Relaxed structures from a DFT study of Mn2(CO)10 adsorbed on bare Cu(111)

They can include metastable forms and reference structures, such as a clean host or a free molecule. Learned potentials proposed many of the starting structures, and made any amorphous part.

A slab (C10Cu108Mn2O10), relaxed in r2SCAN+rVV10 with the first 54 atoms held:
130
Lattice="13.0813 0 0 -6.5407 11.3288 0 0 0 30" pbc="T T F"
Cu 2.907 0 5
Cu 7.267 0 5
Cu 11.628 0 5
Cu 0.727 1.259 5
Cu 5.087 1.259 5
Cu 9.448 1.259 5
Cu -1.454 2.518 5
Cu 2.907 2.518 5
Cu 7.267 2.518 5
Cu 0.727 3.776 5
Cu 5.087 3.776 5
Cu 9.448 3.776 5
Cu -1.454 5.035 5
Cu 2.907 5.035 5
Cu 7.267 5.035 5
Cu -3.634 6.294 5
Cu 0.727 6.294 5
Cu 5.087 6.294 5
Cu -1.454 7.553 5
Cu 2.907 7.553 5
Cu 7.267 7.553 5
Cu -3.634 8.811 5
Cu 0.727 8.811 5
Cu 5.087 8.811 5
Cu -5.814 10.07 5
Cu -1.454 10.07 5
Cu 2.907 10.07 5
Cu 1.454 0 7.056
Cu 5.814 0 7.056
Cu 10.174 0 7.056
Cu -0.727 1.259 7.056
Cu 3.634 1.259 7.056
Cu 7.994 1.259 7.056
Cu 1.454 2.518 7.056
Cu 5.814 2.518 7.056
Cu 10.174 2.518 7.056
Cu -0.727 3.776 7.056
Cu 3.634 3.776 7.056
Cu 7.994 3.776 7.056
Cu -2.907 5.035 7.056
Cu 1.454 5.035 7.056
Cu 5.814 5.035 7.056
Cu -0.727 6.294 7.056
Cu 3.634 6.294 7.056
Cu 7.994 6.294 7.056
Cu -2.907 7.553 7.056
Cu 1.454 7.553 7.056
Cu 5.814 7.553 7.056
Cu -5.087 8.811 7.056
Cu -0.727 8.811 7.056
Cu 3.634 8.811 7.056
Cu -2.907 10.07 7.056
Cu 1.454 10.07 7.056
Cu 5.814 10.07 7.056
Cu 2.174 1.246 9.102
Cu 6.533 1.245 9.099
Cu 10.892 1.244 9.097
Cu -0.005 2.503 9.095
Cu 4.355 2.504 9.1
Cu 8.713 2.505 9.101
Cu 2.175 3.764 9.098
Cu 6.533 3.763 9.1
Cu 10.892 3.764 9.095
Cu -0.007 5.024 9.097
Cu 4.354 5.022 9.1
Cu 8.713 5.023 9.102
Cu -2.189 6.283 9.098
Cu 2.172 6.28 9.103
Cu 6.532 6.281 9.1
Cu -0.008 7.539 9.103
Cu 4.353 7.538 9.1
Cu 8.712 7.541 9.1
Cu -2.188 8.799 9.101
Cu 2.172 8.797 9.1
Cu 6.532 8.797 9.099
Cu -4.368 10.056 9.1
Cu -0.008 10.056 9.1
Cu 4.352 10.055 9.1
Cu -2.187 11.315 9.1
Cu 2.171 11.313 9.099
Cu 6.534 11.315 9.102
Cu 0.716 1.239 11.139
Cu 5.075 1.238 11.14
Cu 9.435 1.236 11.133
Cu 2.898 2.5 11.136
Cu 7.253 2.496 11.137
Cu 11.617 2.499 11.121
Cu 0.715 3.758 11.128
Cu 5.076 3.756 11.141
Cu 9.436 3.757 11.139
Cu -1.464 5.016 11.129
Cu 2.896 5.014 11.14
Cu 7.254 5.016 11.138
Cu 0.715 6.274 11.146
Cu 5.075 6.274 11.141
Cu 9.437 6.276 11.138
Cu -1.467 7.533 11.14
Cu 2.896 7.532 11.14
Cu 7.256 7.532 11.14
Cu -3.646 8.791 11.141
Cu 0.715 8.792 11.14
Cu 5.076 8.79 11.139
Cu -1.464 10.049 11.14
Cu 2.894 10.048 11.139
Cu 7.256 10.047 11.137
Cu -3.643 11.307 11.137
Cu 0.715 11.308 11.14
Cu 5.074 11.308 11.136
O 0.584 1.506 14.067
O 9.81 3.517 14.085
O 0.419 5.892 14.289
O 10.551 0.195 14.386
C 0.046 2.315 14.672
C 10.786 3.535 14.682
C -0.048 4.992 14.824
C 10.782 0.637 15.414
Mn -0.766 3.604 15.693
C 0.622 3.462 16.889
C -1.674 4.651 16.899
O 0.773 0.095 16.993
C -0.263 0.574 17.02
C 9.561 2.257 17.032
O 8.571 2.825 17.013
Mn 11.139 1.317 17.083
O 1.492 3.384 17.623
O -2.236 5.315 17.639
C 3.883 11.254 17.948
O 3.425 10.363 18.501
C 11.608 2.213 18.617
O -1.19 2.754 19.582

A slab (C10Cu108Mn2O10), relaxed in r2SCAN+rVV10 with the first 54 atoms held:
130
Lattice="13.0813 0 0 -6.5407 11.3288 0 0 0 30" pbc="T T F"
Cu 2.907 0 5
Cu 7.267 0 5
Cu 11.628 0 5
Cu 0.727 1.259 5
Cu 5.087 1.259 5
Cu 9.448 1.259 5
Cu -1.454 2.518 5
Cu 2.907 2.518 5
Cu 7.267 2.518 5
Cu 0.727 3.776 5
Cu 5.087 3.776 5
Cu 9.448 3.776 5
Cu -1.454 5.035 5
Cu 2.907 5.035 5
Cu 7.267 5.035 5
Cu -3.634 6.294 5
Cu 0.727 6.294 5
Cu 5.087 6.294 5
Cu -1.454 7.553 5
Cu 2.907 7.553 5
Cu 7.267 7.553 5
Cu -3.634 8.811 5
Cu 0.727 8.811 5
Cu 5.087 8.811 5
Cu -5.814 10.07 5
Cu -1.454 10.07 5
Cu 2.907 10.07 5
Cu 1.454 0 7.056
Cu 5.814 0 7.056
Cu 10.174 0 7.056
Cu -0.727 1.259 7.056
Cu 3.634 1.259 7.056
Cu 7.994 1.259 7.056
Cu 1.454 2.518 7.056
Cu 5.814 2.518 7.056
Cu 10.174 2.518 7.056
Cu -0.727 3.776 7.056
Cu 3.634 3.776 7.056
Cu 7.994 3.776 7.056
Cu -2.907 5.035 7.056
Cu 1.454 5.035 7.056
Cu 5.814 5.035 7.056
Cu -0.727 6.294 7.056
Cu 3.634 6.294 7.056
Cu 7.994 6.294 7.056
Cu -2.907 7.553 7.056
Cu 1.454 7.553 7.056
Cu 5.814 7.553 7.056
Cu -5.087 8.811 7.056
Cu -0.727 8.811 7.056
Cu 3.634 8.811 7.056
Cu -2.907 10.07 7.056
Cu 1.454 10.07 7.056
Cu 5.814 10.07 7.056
Cu 2.171 1.246 9.102
Cu 6.533 1.246 9.101
Cu 10.893 1.245 9.1
Cu -0.008 2.503 9.1
Cu 4.354 2.504 9.099
Cu 8.713 2.504 9.1
Cu 2.174 3.763 9.099
Cu 6.534 3.763 9.1
Cu 10.893 3.763 9.1
Cu -0.009 5.022 9.096
Cu 4.354 5.022 9.101
Cu 8.714 5.022 9.1
Cu -2.188 6.281 9.101
Cu 2.175 6.282 9.098
Cu 6.535 6.281 9.099
Cu -0.008 7.542 9.098
Cu 4.354 7.54 9.099
Cu 8.713 7.541 9.1
Cu -2.189 8.801 9.099
Cu 2.172 8.8 9.1
Cu 6.533 8.799 9.1
Cu -4.369 10.058 9.101
Cu -0.008 10.058 9.101
Cu 4.353 10.057 9.1
Cu -2.188 11.317 9.1
Cu 2.172 11.316 9.101
Cu 6.533 11.317 9.103
Cu 0.715 1.241 11.146
Cu 5.076 1.24 11.14
Cu 9.437 1.24 11.14
Cu 2.897 2.499 11.136
Cu 7.256 2.498 11.14
Cu 11.615 2.498 11.137
Cu 0.716 3.758 11.132
Cu 5.078 3.755 11.137
Cu 9.435 3.756 11.138
Cu -1.464 5.015 11.137
Cu 2.896 5.015 11.137
Cu 7.256 5.015 11.139
Cu 0.716 6.276 11.126
Cu 5.079 6.276 11.134
Cu 9.433 6.276 11.135
Cu -1.466 7.537 11.133
Cu 2.897 7.537 11.133
Cu 7.256 7.534 11.14
Cu -3.645 8.793 11.139
Cu 0.716 8.793 11.141
Cu 5.076 8.793 11.139
Cu -1.465 10.053 11.14
Cu 2.896 10.053 11.14
Cu 7.256 10.051 11.139
Cu -3.644 11.31 11.139
Cu 0.716 11.31 11.14
Cu 5.074 11.31 11.139
O 2.972 5.387 14.095
O -1.368 5.466 14.123
O 0.73 1.623 14.299
O 0.861 8.036 14.452
C 2.116 4.934 14.706
C -0.521 4.983 14.723
C 0.754 2.631 14.845
C 0.857 7.528 15.476
Mn 0.791 4.186 15.728
C 2.081 3.64 16.916
C -0.502 3.69 16.936
O 3.824 6.527 17.049
O -2.124 6.638 17.095
C 2.685 6.599 17.072
C -0.982 6.668 17.101
Mn 0.854 6.745 17.139
O 2.884 3.286 17.647
O -1.306 3.367 17.679
C 0.889 8.302 18.018
O 0.912 9.298 18.582
C 0.847 5.723 18.665
O 0.844 5.107 19.626

A slab (C10Cu108Mn2O10), relaxed in r2SCAN+rVV10 with the first 54 atoms held:
130
Lattice="13.0813 0 0 -6.5407 11.3288 0 0 0 30" pbc="T T F"
Cu 2.907 0 5
Cu 7.267 0 5
Cu 11.628 0 5
Cu 0.727 1.259 5
Cu 5.087 1.259 5
Cu 9.448 1.259 5
Cu -1.454 2.518 5
Cu 2.907 2.518 5
Cu 7.267 2.518 5
Cu 0.727 3.776 5
Cu 5.087 3.776 5
Cu 9.448 3.776 5
Cu -1.454 5.035 5
Cu 2.907 5.035 5
Cu 7.267 5.035 5
Cu -3.634 6.294 5
Cu 0.727 6.294 5
Cu 5.087 6.294 5
Cu -1.454 7.553 5
Cu 2.907 7.553 5
Cu 7.267 7.553 5
Cu -3.634 8.811 5
Cu 0.727 8.811 5
Cu 5.087 8.811 5
Cu -5.814 10.07 5
Cu -1.454 10.07 5
Cu 2.907 10.07 5
Cu 1.454 0 7.056
Cu 5.814 0 7.056
Cu 10.174 0 7.056
Cu -0.727 1.259 7.056
Cu 3.634 1.259 7.056
Cu 7.994 1.259 7.056
Cu 1.454 2.518 7.056
Cu 5.814 2.518 7.056
Cu 10.174 2.518 7.056
Cu -0.727 3.776 7.056
Cu 3.634 3.776 7.056
Cu 7.994 3.776 7.056
Cu -2.907 5.035 7.056
Cu 1.454 5.035 7.056
Cu 5.814 5.035 7.056
Cu -0.727 6.294 7.056
Cu 3.634 6.294 7.056
Cu 7.994 6.294 7.056
Cu -2.907 7.553 7.056
Cu 1.454 7.553 7.056
Cu 5.814 7.553 7.056
Cu -5.087 8.811 7.056
Cu -0.727 8.811 7.056
Cu 3.634 8.811 7.056
Cu -2.907 10.07 7.056
Cu 1.454 10.07 7.056
Cu 5.814 10.07 7.056
Cu 2.173 1.246 9.101
Cu 6.533 1.245 9.1
Cu 10.891 1.244 9.098
Cu -0.007 2.503 9.097
Cu 4.355 2.505 9.099
Cu 8.713 2.502 9.101
Cu 2.174 3.764 9.099
Cu 6.533 3.764 9.1
Cu 10.893 3.765 9.098
Cu -0.009 5.024 9.1
Cu 4.354 5.022 9.101
Cu 8.712 5.023 9.098
Cu -2.189 6.281 9.102
Cu 2.174 6.28 9.1
Cu 6.533 6.281 9.101
Cu -0.008 7.54 9.099
Cu 4.353 7.539 9.101
Cu 8.712 7.54 9.099
Cu -2.189 8.799 9.1
Cu 2.172 8.797 9.099
Cu 6.532 8.797 9.099
Cu -4.368 10.057 9.1
Cu -0.008 10.056 9.099
Cu 4.352 10.055 9.098
Cu -2.186 11.316 9.099
Cu 2.173 11.315 9.103
Cu 6.534 11.315 9.1
Cu 0.714 1.239 11.138
Cu 5.076 1.239 11.139
Cu 9.436 1.239 11.144
Cu 2.899 2.499 11.134
Cu 7.254 2.498 11.138
Cu 11.615 2.497 11.128
Cu 0.716 3.757 11.13
Cu 5.076 3.757 11.14
Cu 9.433 3.757 11.132
Cu -1.465 5.014 11.14
Cu 2.896 5.016 11.14
Cu 7.255 5.015 11.14
Cu 0.716 6.276 11.136
Cu 5.075 6.274 11.141
Cu 9.433 6.275 11.136
Cu -1.465 7.535 11.136
Cu 2.896 7.532 11.14
Cu 7.255 7.532 11.14
Cu -3.646 8.791 11.139
Cu 0.716 8.791 11.139
Cu 5.075 8.791 11.14
Cu -1.465 10.05 11.14
Cu 2.896 10.046 11.137
Cu 7.256 10.047 11.136
Cu -3.643 11.307 11.135
Cu 0.713 11.307 11.136
Cu 5.075 11.306 11.132
O 0.808 1.359 14.08
O -1.562 4.982 14.107
O 9.491 1.083 14.187
O 1.778 4.589 14.506
C -0.068 1.796 14.672
C -1.51 4 14.692
C 10.332 1.621 14.752
C 1.337 4.287 15.515
Mn 11.62 2.45 15.672
C 11.871 1.051 16.836
C 10.452 3.217 16.864
O 2.164 1.248 17.043
C 1.575 2.225 17.076
C -0.446 5.287 17.119
O -1.113 6.213 17.113
Mn 0.654 3.814 17.155
O 12.018 0.17 17.549
O 9.713 3.688 17.596
C 1.939 4.647 18.08
C -0.229 3.208 18.648
O 2.762 5.179 18.672
O -0.763 2.84 19.588

A slab (C10Cu108Mn2O10), relaxed in r2SCAN+rVV10 with the first 54 atoms held:
130
Lattice="13.0813 0 0 -6.5407 11.3288 0 0 0 30" pbc="T T F"
Cu 2.907 0 5
Cu 7.267 0 5
Cu 11.628 0 5
Cu 0.727 1.259 5
Cu 5.087 1.259 5
Cu 9.448 1.259 5
Cu -1.454 2.518 5
Cu 2.907 2.518 5
Cu 7.267 2.518 5
Cu 0.727 3.776 5
Cu 5.087 3.776 5
Cu 9.448 3.776 5
Cu -1.454 5.035 5
Cu 2.907 5.035 5
Cu 7.267 5.035 5
Cu -3.634 6.294 5
Cu 0.727 6.294 5
Cu 5.087 6.294 5
Cu -1.454 7.553 5
Cu 2.907 7.553 5
Cu 7.267 7.553 5
Cu -3.634 8.811 5
Cu 0.727 8.811 5
Cu 5.087 8.811 5
Cu -5.814 10.07 5
Cu -1.454 10.07 5
Cu 2.907 10.07 5
Cu 1.454 0 7.056
Cu 5.814 0 7.056
Cu 10.174 0 7.056
Cu -0.727 1.259 7.056
Cu 3.634 1.259 7.056
Cu 7.994 1.259 7.056
Cu 1.454 2.518 7.056
Cu 5.814 2.518 7.056
Cu 10.174 2.518 7.056
Cu -0.727 3.776 7.056
Cu 3.634 3.776 7.056
Cu 7.994 3.776 7.056
Cu -2.907 5.035 7.056
Cu 1.454 5.035 7.056
Cu 5.814 5.035 7.056
Cu -0.727 6.294 7.056
Cu 3.634 6.294 7.056
Cu 7.994 6.294 7.056
Cu -2.907 7.553 7.056
Cu 1.454 7.553 7.056
Cu 5.814 7.553 7.056
Cu -5.087 8.811 7.056
Cu -0.727 8.811 7.056
Cu 3.634 8.811 7.056
Cu -2.907 10.07 7.056
Cu 1.454 10.07 7.056
Cu 5.814 10.07 7.056
Cu 0.001 0.007 9.116
Cu 2.153 1.25 9.11
Cu 6.542 1.23 9.116
Cu 10.906 1.256 9.102
Cu -0.01 2.507 9.136
Cu 4.354 2.506 9.08
Cu 8.711 2.506 9.083
Cu 10.901 3.746 9.108
Cu 2.154 3.763 9.116
Cu 6.533 3.769 9.087
Cu -0.007 5.002 9.104
Cu 4.358 5.025 9.086
Cu 8.713 5.029 9.086
Cu -2.181 6.265 9.097
Cu 2.175 6.28 9.083
Cu 6.537 6.288 9.092
Cu 4.359 7.543 9.086
Cu 8.717 7.542 9.09
Cu -0.005 7.556 9.102
Cu -2.175 8.816 9.116
Cu 2.154 8.796 9.107
Cu 6.533 8.803 9.09
Cu -4.368 10.057 9.088
Cu -0.005 10.056 9.136
Cu 4.336 10.055 9.097
Cu -2.175 11.3 9.111
Cu 2.155 11.306 9.104
Cu 5.056 1.256 11.103
Cu 9.425 1.25 11.075
Cu 2.919 2.49 11.103
Cu 7.252 2.534 11.108
Cu 5.082 3.768 11.117
Cu 9.412 3.779 11.101
Cu -1.46 4.997 11.142
Cu 2.929 5.03 11.108
Cu 7.255 5.034 11.129
Cu 0.73 6.271 11.075
Cu 5.092 6.282 11.129
Cu 9.431 6.278 11.126
Cu -1.484 7.515 11.099
Cu 2.927 7.523 11.101
Cu 7.262 7.543 11.131
Cu -3.648 8.791 11.119
Cu 5.082 8.789 11.126
Cu 2.878 10.046 11.141
Cu 7.257 10.048 11.119
Cu -3.647 11.307 11.106
Cu 5.069 11.284 11.099
Cu 7.257 0.009 11.237
Cu 11.587 2.489 11.226
Cu 0.739 3.772 11.237
Cu 0.722 8.762 11.225
Cu 0.698 1.264 11.251
Cu -1.436 10.049 11.253
C 7.054 0.562 13.497
C 11.214 1.976 13.514
Mn -0.254 2.881 13.546
C 1.313 3.882 13.496
C 0.455 8.183 13.513
Mn 0.43 10.032 13.545
C 0.708 1.265 13.591
C -1.451 10.056 13.586
O 10.227 1.461 13.827
O 7.096 1.672 13.812
C -1.246 4.424 13.785
O 2.254 4.473 13.811
O 0.504 7.072 13.826
C 2.262 9.947 13.784
O 1.251 0.335 13.998
O -2.528 10.061 13.994
O -1.873 5.309 14.152
O 3.343 9.848 14.151
C -0.166 2.783 15.324
C 0.296 10.058 15.322
O -0.107 2.715 16.464
O 0.204 10.073 16.462

A slab (C10Cu108Mn2O10), relaxed in r2SCAN+rVV10 with the first 54 atoms held:
130
Lattice="13.0813 0 0 -6.5407 11.3288 0 0 0 30" pbc="T T F"
Cu 2.907 0 5
Cu 7.267 0 5
Cu 11.628 0 5
Cu 0.727 1.259 5
Cu 5.087 1.259 5
Cu 9.448 1.259 5
Cu -1.454 2.518 5
Cu 2.907 2.518 5
Cu 7.267 2.518 5
Cu 0.727 3.776 5
Cu 5.087 3.776 5
Cu 9.448 3.776 5
Cu -1.454 5.035 5
Cu 2.907 5.035 5
Cu 7.267 5.035 5
Cu -3.634 6.294 5
Cu 0.727 6.294 5
Cu 5.087 6.294 5
Cu -1.454 7.553 5
Cu 2.907 7.553 5
Cu 7.267 7.553 5
Cu -3.634 8.811 5
Cu 0.727 8.811 5
Cu 5.087 8.811 5
Cu -5.814 10.07 5
Cu -1.454 10.07 5
Cu 2.907 10.07 5
Cu 1.454 0 7.056
Cu 5.814 0 7.056
Cu 10.174 0 7.056
Cu -0.727 1.259 7.056
Cu 3.634 1.259 7.056
Cu 7.994 1.259 7.056
Cu 1.454 2.518 7.056
Cu 5.814 2.518 7.056
Cu 10.174 2.518 7.056
Cu -0.727 3.776 7.056
Cu 3.634 3.776 7.056
Cu 7.994 3.776 7.056
Cu -2.907 5.035 7.056
Cu 1.454 5.035 7.056
Cu 5.814 5.035 7.056
Cu -0.727 6.294 7.056
Cu 3.634 6.294 7.056
Cu 7.994 6.294 7.056
Cu -2.907 7.553 7.056
Cu 1.454 7.553 7.056
Cu 5.814 7.553 7.056
Cu -5.087 8.811 7.056
Cu -0.727 8.811 7.056
Cu 3.634 8.811 7.056
Cu -2.907 10.07 7.056
Cu 1.454 10.07 7.056
Cu 5.814 10.07 7.056
Cu 2.169 1.236 9.118
Cu 6.538 1.25 9.095
Cu 10.902 1.242 9.086
Cu 0.009 2.49 9.105
Cu 4.355 2.498 9.082
Cu 8.721 2.517 9.106
Cu 2.174 3.76 9.088
Cu 6.546 3.776 9.116
Cu 10.88 3.769 9.097
Cu -0.014 5.027 9.082
Cu 4.352 5.018 9.087
Cu 8.712 5.024 9.14
Cu -2.211 6.281 9.117
Cu 2.172 6.282 9.094
Cu 6.539 6.26 9.11
Cu -0.004 7.542 9.088
Cu 4.355 7.538 9.083
Cu 8.72 7.519 9.109
Cu -2.184 8.803 9.082
Cu 2.175 8.799 9.093
Cu 6.545 8.82 9.115
Cu -4.379 10.069 9.123
Cu -0.006 10.06 9.09
Cu 4.357 10.064 9.093
Cu -2.217 11.316 9.13
Cu 2.171 11.314 9.087
Cu 6.547 11.315 9.12
Cu 9.448 1.22 11.104
Cu 5.087 1.252 11.118
Cu 2.914 2.517 11.103
Cu 7.261 2.493 11.125
Cu 11.622 2.494 11.083
Cu 0.718 3.784 11.098
Cu 5.064 3.752 11.109
Cu -1.444 5.023 11.107
Cu 2.891 5.027 11.123
Cu 0.719 6.286 11.128
Cu 5.052 6.278 11.103
Cu -1.439 7.542 11.111
Cu 2.887 7.535 11.13
Cu 7.248 7.533 11.082
Cu -3.619 8.783 11.077
Cu 0.723 8.799 11.131
Cu 5.046 8.788 11.104
Cu 2.894 10.048 11.13
Cu -1.447 10.052 11.114
Cu 0.724 11.308 11.124
Cu 5.078 11.306 11.125
Cu 0.718 1.265 11.208
Cu 9.453 3.738 11.201
Cu 7.253 5.012 11.259
Cu 9.443 6.262 11.281
Cu 7.252 10.041 11.263
Cu -3.661 11.314 11.269
C 6.949 5.394 13.485
C -3.615 6.572 13.469
C 7.319 9.564 13.464
C -3.505 11.084 13.549
Mn 1.177 0.057 13.565
Mn 8.736 4.83 13.553
C 1.452 1.88 13.674
C 10.436 4.137 13.698
C 12.457 0.383 13.789
C 8.117 3.11 13.79
O 5.888 5.686 13.834
O 7.06 8.491 13.814
O -3.171 7.562 13.872
O -2.433 10.904 13.931
O 1.61 2.976 13.979
O -1.628 3.708 14.016
O 11.38 0.577 14.132
O 7.759 2.078 14.135
C 8.676 5.096 15.315
C -5.227 11.222 15.336
O 8.64 5.282 16.443
O -5.134 11.107 16.47

A slab (C10Cu108Mn2O10), relaxed in rev-vdW-DF2 with the first 54 atoms held:
130
Lattice="13.2553 0 0 -6.6277 11.4794 0 0 0 30.399" pbc="T T F"
Cu 2.946 0 5.066
Cu 7.364 0 5.066
Cu 11.783 0 5.066
Cu 0.737 1.276 5.066
Cu 5.155 1.276 5.066
Cu 9.574 1.276 5.066
Cu -1.473 2.551 5.066
Cu 2.946 2.551 5.066
Cu 7.364 2.551 5.066
Cu 0.737 3.826 5.066
Cu 5.155 3.826 5.066
Cu 9.574 3.826 5.066
Cu -1.473 5.102 5.066
Cu 2.946 5.102 5.066
Cu 7.364 5.102 5.066
Cu -3.682 6.378 5.066
Cu 0.737 6.378 5.066
Cu 5.155 6.378 5.066
Cu -1.473 7.654 5.066
Cu 2.946 7.654 5.066
Cu 7.364 7.654 5.066
Cu -3.682 8.928 5.066
Cu 0.737 8.928 5.066
Cu 5.155 8.928 5.066
Cu -5.891 10.204 5.066
Cu -1.473 10.204 5.066
Cu 2.946 10.204 5.066
Cu 1.473 0 7.15
Cu 5.891 0 7.15
Cu 10.309 0 7.15
Cu -0.737 1.276 7.15
Cu 3.682 1.276 7.15
Cu 8.1 1.276 7.15
Cu 1.473 2.551 7.15
Cu 5.891 2.551 7.15
Cu 10.309 2.551 7.15
Cu -0.737 3.826 7.15
Cu 3.682 3.826 7.15
Cu 8.1 3.826 7.15
Cu -2.946 5.102 7.15
Cu 1.473 5.102 7.15
Cu 5.891 5.102 7.15
Cu -0.737 6.378 7.15
Cu 3.682 6.378 7.15
Cu 8.1 6.378 7.15
Cu -2.946 7.654 7.15
Cu 1.473 7.654 7.15
Cu 5.891 7.654 7.15
Cu -5.155 8.928 7.15
Cu -0.737 8.928 7.15
Cu 3.682 8.928 7.15
Cu -2.946 10.204 7.15
Cu 1.473 10.204 7.15
Cu 5.891 10.204 7.15
Cu 2.199 1.258 9.22
Cu 6.618 1.258 9.22
Cu 11.035 1.256 9.217
Cu -0.01 2.533 9.216
Cu 4.41 2.534 9.219
Cu 8.826 2.532 9.22
Cu 2.201 3.809 9.218
Cu 6.618 3.809 9.219
Cu 11.035 3.81 9.217
Cu -0.01 5.086 9.218
Cu 4.409 5.084 9.22
Cu 8.826 5.085 9.219
Cu -2.22 6.361 9.22
Cu 2.2 6.36 9.219
Cu 6.618 6.36 9.22
Cu -0.01 7.636 9.219
Cu 4.409 7.635 9.22
Cu 8.826 7.636 9.219
Cu -2.22 8.912 9.219
Cu 2.199 8.911 9.22
Cu 6.617 8.91 9.219
Cu -4.429 10.186 9.219
Cu -0.01 10.186 9.219
Cu 4.408 10.185 9.219
Cu -2.218 11.462 9.219
Cu 2.199 11.462 9.221
Cu 6.617 11.461 9.219
Cu 0.72 1.249 11.285
Cu 5.14 1.249 11.289
Cu 9.559 1.249 11.292
Cu 2.932 2.524 11.286
Cu 7.348 2.524 11.289
Cu 11.766 2.523 11.281
Cu 0.721 3.799 11.28
Cu 5.14 3.8 11.289
Cu 9.557 3.8 11.286
Cu -1.489 5.074 11.284
Cu 2.931 5.075 11.288
Cu 7.349 5.075 11.29
Cu 0.722 6.352 11.285
Cu 5.14 6.351 11.289
Cu 9.556 6.351 11.287
Cu -1.488 7.628 11.286
Cu 2.931 7.626 11.29
Cu 7.348 7.626 11.289
Cu -3.698 8.901 11.289
Cu 0.721 8.902 11.289
Cu 5.139 8.902 11.29
Cu -1.488 10.177 11.289
Cu 2.931 10.176 11.29
Cu 7.348 10.176 11.287
Cu -3.696 11.452 11.286
Cu 0.721 11.452 11.288
Cu 5.138 11.452 11.286
O -1.353 5.112 14.425
O 0.701 1.298 14.455
O 9.621 1.417 14.716
O 2.032 4.478 14.782
C -0.085 1.841 15.098
C -1.336 4.163 15.079
C 10.51 1.904 15.27
C 1.58 4.247 15.815
Mn -1.366 2.658 16.139
C 10.809 3.558 17.331
C 12.047 1.283 17.357
C -0.067 5.468 17.429
O -0.649 6.46 17.409
O 2.206 1.206 17.466
C 1.688 2.233 17.465
Mn 0.905 3.902 17.495
O 12.121 0.413 18.105
O 10.109 4.104 18.063
C 2.295 4.665 18.335
O 3.189 5.156 18.875
C 0.042 3.455 19.061
O -0.469 3.193 20.058

A slab (C10Cu108Mn2O10), relaxed in vdW-DF2 with the first 54 atoms held:
130
Lattice="13.7917 0 0 -6.8958 11.9439 0 0 0 31.629" pbc="T T F"
Cu 3.065 0 5.271
Cu 7.662 0 5.271
Cu 12.259 0 5.271
Cu 0.766 1.327 5.271
Cu 5.363 1.327 5.271
Cu 9.961 1.327 5.271
Cu -1.533 2.655 5.271
Cu 3.065 2.655 5.271
Cu 7.662 2.655 5.271
Cu 0.767 3.981 5.271
Cu 5.363 3.981 5.271
Cu 9.961 3.981 5.271
Cu -1.533 5.308 5.271
Cu 3.065 5.308 5.271
Cu 7.662 5.308 5.271
Cu -3.831 6.636 5.271
Cu 0.766 6.636 5.271
Cu 5.363 6.636 5.271
Cu -1.533 7.963 5.271
Cu 3.065 7.963 5.271
Cu 7.662 7.963 5.271
Cu -3.831 9.289 5.271
Cu 0.767 9.289 5.271
Cu 5.363 9.289 5.271
Cu -6.13 10.617 5.271
Cu -1.533 10.617 5.271
Cu 3.065 10.617 5.271
Cu 1.533 0 7.439
Cu 6.13 0 7.439
Cu 10.726 0 7.439
Cu -0.766 1.327 7.439
Cu 3.831 1.327 7.439
Cu 8.428 1.327 7.439
Cu 1.533 2.655 7.439
Cu 6.13 2.655 7.439
Cu 10.726 2.655 7.439
Cu -0.766 3.981 7.439
Cu 3.831 3.981 7.439
Cu 8.428 3.981 7.439
Cu -3.065 5.308 7.439
Cu 1.533 5.308 7.439
Cu 6.13 5.308 7.439
Cu -0.767 6.636 7.439
Cu 3.831 6.636 7.439
Cu 8.428 6.636 7.439
Cu -3.065 7.963 7.439
Cu 1.533 7.963 7.439
Cu 6.13 7.963 7.439
Cu -5.363 9.289 7.439
Cu -0.767 9.289 7.439
Cu 3.831 9.289 7.439
Cu -3.065 10.617 7.439
Cu 1.533 10.617 7.439
Cu 6.13 10.617 7.439
Cu 2.284 1.299 9.589
Cu 6.88 1.299 9.591
Cu 11.475 1.297 9.585
Cu -0.015 2.626 9.584
Cu 4.583 2.627 9.59
Cu 9.177 2.625 9.589
Cu 2.285 3.954 9.588
Cu 6.88 3.954 9.59
Cu 11.475 3.955 9.584
Cu -0.015 5.282 9.587
Cu 4.582 5.281 9.59
Cu 9.177 5.282 9.588
Cu -2.316 6.61 9.589
Cu 2.284 6.608 9.589
Cu 6.879 6.608 9.59
Cu -0.016 7.936 9.589
Cu 4.581 7.935 9.59
Cu 9.177 7.936 9.589
Cu -2.315 9.264 9.589
Cu 2.282 9.262 9.59
Cu 6.879 9.261 9.589
Cu -4.613 10.589 9.59
Cu -0.016 10.589 9.59
Cu 4.58 10.587 9.588
Cu -2.314 11.917 9.589
Cu 2.282 11.916 9.592
Cu 6.88 11.915 9.588
Cu 0.741 1.287 11.741
Cu 3.042 2.613 11.749
Cu 12.233 2.612 11.734
Cu 0.743 3.939 11.74
Cu 9.935 3.94 11.744
Cu -1.557 5.266 11.737
Cu 3.041 5.268 11.749
Cu 0.744 6.596 11.746
Cu 9.934 6.595 11.747
Cu -1.556 7.923 11.747
Cu -3.855 9.248 11.75
Cu 7.637 10.574 11.747
Cu -3.854 11.902 11.748
Cu 0.742 11.902 11.749
Cu 5.337 11.902 11.745
Cu 5.339 1.286 11.751
Cu 9.938 1.287 11.752
Cu 7.638 2.614 11.75
Cu 5.34 3.94 11.751
Cu 7.638 5.267 11.751
Cu 5.34 6.594 11.751
Cu 3.041 7.921 11.752
Cu 7.637 7.921 11.75
Cu 0.743 9.248 11.751
Cu 5.339 9.249 11.751
Cu -1.556 10.576 11.75
Cu 3.041 10.575 11.751
O -1.54 5.136 14.913
O 0.408 1.195 14.986
O 9.767 1.439 15.229
O 1.893 4.402 15.271
C -0.377 1.762 15.61
C -1.576 4.184 15.563
C 10.669 1.906 15.777
C 1.464 4.214 16.323
Mn 12.115 2.649 16.658
C 12.253 1.263 17.939
C 11.069 3.642 17.883
O -0.744 6.545 17.912
O 1.973 1.117 18.043
C 1.515 2.173 18.044
C -0.174 5.547 17.963
Mn 0.789 3.92 18.067
O 10.419 4.239 18.622
O 12.323 0.413 18.713
C 2.246 4.675 18.918
O 3.154 5.149 19.449
C -0.126 3.5 19.668
O -0.665 3.252 20.655
